Relaxed structures from a DFT study of gaseous Rh(CO)(NO); name: carbonyl(nitrosyl)rhodium

They can include metastable forms and fragments. An ion may have rearranged or come apart. Learned potentials proposed many of the starting structures.

The neutral form of Rh(CO)(NO) (1 C, 1 N, 2 O and 1 Rh atoms, singlet), relaxed in ωB97X-D3(BJ):
5
pbc="F F F"
Rh 0.227 1.148 -0.179
C -1.214 0.326 0.706
O -1.993 -0.348 1.192
N 1.363 -0.003 -0.807
O 1.618 -1.123 -0.913

The cation of Rh(CO)(NO) (1 C, 1 N, 2 O and 1 Rh atoms, charge +1, doublet), relaxed in ωB97X-D3(BJ):
5
pbc="F F F"
Rh 0.234 1.152 -0.193
C -1.29 0.289 0.748
O -2.119 -0.259 1.264
N 1.495 -0.038 -0.882
O 1.679 -1.144 -0.937

The anion of Rh(CO)(NO) (1 C, 1 N, 2 O and 1 Rh atoms, charge -1, doublet), relaxed in ωB97X-D3(BJ):
5
pbc="F F F"
Rh 0.396 -0.283 0.742
C -0.693 1.154 0.95
O -1.421 2.065 0.918
N 0.856 -1.293 -0.731
O 0.862 -1.643 -1.879
